Relaxed structures: Sr4P2ClBr

In Sr4P2ClBr, every Sr atom was replaced by Ca or Ba. Each began in the structure of Sr4P2ClBr, and the atoms and the lattice relaxed within its symmetry.

Sr4P2ClBr (P2/m), relaxed in GAM (VASP):
{"group": "P2/m", "cell": {"a": 7.745, "b": 4.471, "c": 7.829, "beta": 109.25}, "sites": [["Br", "1f", 0, 0.5, 0.5], ["Cl", "1g", 0.5, 0, 0.5], ["P", "1a", 0, 0, 0], ["P", "1e", 0.5, 0.5, 0], ["Sr", "2m", 0.2663, 0, 0.7926], ["Sr", "2n", 0.2384, 0.5, 0.2094]]}

Ca4P2ClBr (P2/m), relaxed in PBEsol (our DFT code):
{"group": "P2/m", "cell": {"a": 7.195, "b": 4.155, "c": 7.208, "beta": 109.43}, "sites": [["Br", "1f", 0, 0.5, 0.5], ["Ca", "2m", 0.2655, 0, 0.7903], ["Ca", "2n", 0.2392, 0.5, 0.2115], ["Cl", "1g", 0.5, 0, 0.5], ["P", "1a", 0, 0, 0], ["P", "1e", 0.5, 0.5, 0]]}

Ca4P2ClBr (P2/m), relaxed in GAM (VASP):
{"group": "P2/m", "cell": {"a": 7.318, "b": 4.226, "c": 7.433, "beta": 109.2}, "sites": [["Br", "1f", 0, 0.5, 0.5], ["Ca", "2m", 0.2676, 0, 0.7982], ["Ca", "2n", 0.2368, 0.5, 0.2042], ["Cl", "1g", 0.5, 0, 0.5], ["P", "1a", 0, 0, 0], ["P", "1e", 0.5, 0.5, 0]]}

Ba4P2ClBr (P2/m), relaxed in PBEsol (our DFT code):
{"group": "P2/m", "cell": {"a": 7.982, "b": 4.608, "c": 8.058, "beta": 109.27}, "sites": [["Ba", "2m", 0.2627, 0, 0.7808], ["Ba", "2n", 0.2426, 0.5, 0.2208], ["Br", "1f", 0, 0.5, 0.5], ["Cl", "1g", 0.5, 0, 0.5], ["P", "1a", 0, 0, 0], ["P", "1e", 0.5, 0.5, 0]]}

Ba4P2ClBr (P2/m), relaxed in GAM (VASP):
{"group": "P2/m", "cell": {"a": 8.162, "b": 4.712, "c": 8.317, "beta": 109.07}, "sites": [["Ba", "2m", 0.2649, 0, 0.7872], ["Ba", "2n", 0.2404, 0.5, 0.2147], ["Br", "1f", 0, 0.5, 0.5], ["Cl", "1g", 0.5, 0, 0.5], ["P", "1a", 0, 0, 0], ["P", "1e", 0.5, 0.5, 0]]}

Ba4P2ClBr (P2/m), relaxed in r2SCAN+D3(BJ)-ATM (our DFT code):
{"group": "P2/m", "cell": {"a": 8.077, "b": 4.663, "c": 8.122, "beta": 109.35}, "sites": [["Ba", "2m", 0.2629, 0, 0.7816], ["Ba", "2n", 0.2423, 0.5, 0.2202], ["Br", "1f", 0, 0.5, 0.5], ["Cl", "1g", 0.5, 0, 0.5], ["P", "1a", 0, 0, 0], ["P", "1e", 0.5, 0.5, 0]]}

Ca4P2ClBr (P2/m), held on the lattice of Sr4P2ClBr, relaxed in r2SCAN (our DFT code):
{"group": "P2/m", "cell": {"a": 7.692, "b": 4.448, "c": 7.705, "beta": 109.49}, "sites": [["Br", "1e", 0.5, 0.5, 0], ["Ca", "2m", 0.1958, 0, 0.7308], ["Ca", "2n", 0.1972, 0.5, 0.2335], ["Cl", "1g", 0.5, 0, 0.5], ["P", "1a", 0, 0, 0], ["P", "1f", 0, 0.5, 0.5]]}

Ca4P2ClBr (P2/m), held on the lattice of Sr4P2ClBr, relaxed in PBEsol (our DFT code):
{"group": "P2/m", "cell": {"a": 7.589, "b": 4.391, "c": 7.605, "beta": 109.51}, "sites": [["Br", "1e", 0.5, 0.5, 0], ["Ca", "2m", 0.1977, 0, 0.7313], ["Ca", "2n", 0.1991, 0.5, 0.2343], ["Cl", "1g", 0.5, 0, 0.5], ["P", "1a", 0, 0, 0], ["P", "1f", 0, 0.5, 0.5]]}

Ca4P2ClBr (P2/m), held on the lattice of Sr4P2ClBr, relaxed in GAM (VASP):
{"group": "P2/m", "cell": {"a": 7.745, "b": 4.472, "c": 7.828, "beta": 109.26}, "sites": [["Br", "1f", 0, 0.5, 0.5], ["Ca", "2m", 0.2709, 0, 0.8094], ["Ca", "2n", 0.2321, 0.5, 0.1924], ["Cl", "1g", 0.5, 0, 0.5], ["P", "1a", 0, 0, 0], ["P", "1e", 0.5, 0.5, 0]]}
